Relaxed structures from a DFT study of a free-standing 4.98 nm thick (111) film of Pt (Fm-3m); 22 atomic layers

They can include metastable forms, forms that only their symmetry keeps from distorting, and reference structures, such as a clean host or a free molecule. Many lattices were held, and may come from another functional.

A film (22 Pt atoms), relaxed in PBEsol:
22
Lattice="2.7698 0 0 1.3849 2.3988 0 0 0 62.5" pbc="T T F"
Pt 0 0 7.499
Pt 2.77 1.599 9.778
Pt 1.385 0.8 12.029
Pt 0 0 14.283
Pt 2.77 1.599 16.547
Pt 1.385 0.8 18.81
Pt 0 0 21.072
Pt 2.77 1.599 23.334
Pt 1.385 0.8 25.596
Pt 0 0 27.858
Pt 2.77 1.599 30.119
Pt 1.385 0.8 32.381
Pt 0 0 34.642
Pt 2.77 1.599 36.904
Pt 1.385 0.8 39.166
Pt 0 0 41.428
Pt 2.77 1.599 43.69
Pt 1.385 0.8 45.953
Pt 0 0 48.217
Pt 2.77 1.599 50.471
Pt 1.385 0.8 52.722
Pt 0 0 55.001
